Relaxed point defects in LiTlBr4 (P21/c)

Each is one defect in a periodic cell, named by the atoms that it adds and removes. Nearby atoms may have rearranged, and its site needn't be the most stable one. Unless it was free, the lattice is the bulk crystal's, which may come from another functional.

One Tl vacancy (Br48Li12Tl11, net moment 1 μB), relaxed in r2SCAN+rVV10:
71
Lattice="-7.7254 6.6462 -0.0332 -14.7045 13.2924 -13.8464 0 -19.9386 0" pbc="T T T"
Br -21.063 2.13 -13.108
Br -21.138 15.412 -13.06
Br -21.085 8.782 -12.97
Br -17.288 7.801 -12.893
Br -17.259 14.421 -12.891
Tl -20 4.466 -12.474
Tl -19.957 11.106 -12.382
Tl -20.015 17.702 -12.381
Li -15.782 -3.465 -12.095
Li -15.802 9.845 -12.074
Li -15.629 3.423 -12.032
Br -14.39 -1.201 -11.229
Br -14.406 12.095 -11.186
Br -14.335 5.511 -11.138
Br -17.879 -2.085 -10.992
Br -17.905 4.441 -11.01
Br -17.884 11.174 -10.905
Br -11.846 -5.453 -9.821
Br -11.851 1.182 -9.806
Br -11.844 7.876 -9.796
Br -15.34 -4.508 -9.591
Br -15.4 2.1 -9.648
Br -15.347 8.793 -9.566
Li -13.966 -6.771 -8.695
Li -14.002 -0.117 -8.709
Li -13.953 6.566 -8.63
Tl -9.753 1.155 -8.357
Tl -9.741 7.821 -8.352
Tl -9.771 -5.522 -8.331
Br -12.552 -2.181 -7.877
Br -12.535 4.461 -7.853
Br -12.513 11.104 -7.868
Br -8.642 -7.815 -7.71
Br -8.655 -1.162 -7.706
Br -8.664 5.493 -7.692
Br -13.781 -5.543 -6.164
Br -13.809 1.169 -6.166
Br -13.764 7.748 -6.127
Br -9.892 -11.143 -5.963
Br -9.929 -4.48 -5.967
Br -9.893 2.178 -5.986
Tl -12.662 -7.849 -5.479
Tl -12.719 -1.149 -5.513
Tl -12.702 5.407 -5.45
Li -8.45 0.098 -5.176
Li -8.466 6.696 -5.17
Li -8.446 -6.405 -4.952
Br -7.069 4.459 -4.262
Br -7.1 -8.742 -4.23
Br -7.112 -2.187 -4.229
Br -10.592 -1.166 -4.108
Br -10.569 -7.902 -4.028
Br -10.583 5.377 -4.026
Br -4.665 -11.427 -2.919
Br -4.569 -4.585 -2.868
Br -4.542 2.053 -2.882
Br -8.06 -12.182 -2.667
Br -8.038 1.14 -2.658
Br -8.115 -5.461 -2.483
Li -6.65 -9.963 -1.813
Li -6.636 3.403 -1.755
Br -2.753 -10.454 -1.724
Li -6.692 -3.327 -1.704
Tl -2.443 -4.52 -1.448
Tl -2.447 2.125 -1.433
Br -5.182 -7.827 -1.009
Br -5.136 -14.517 -0.91
Br -5.132 -1.229 -0.928
Br -1.288 -15.529 -0.777
Br -1.31 -2.221 -0.764
Br -1.098 -8.81 -0.551
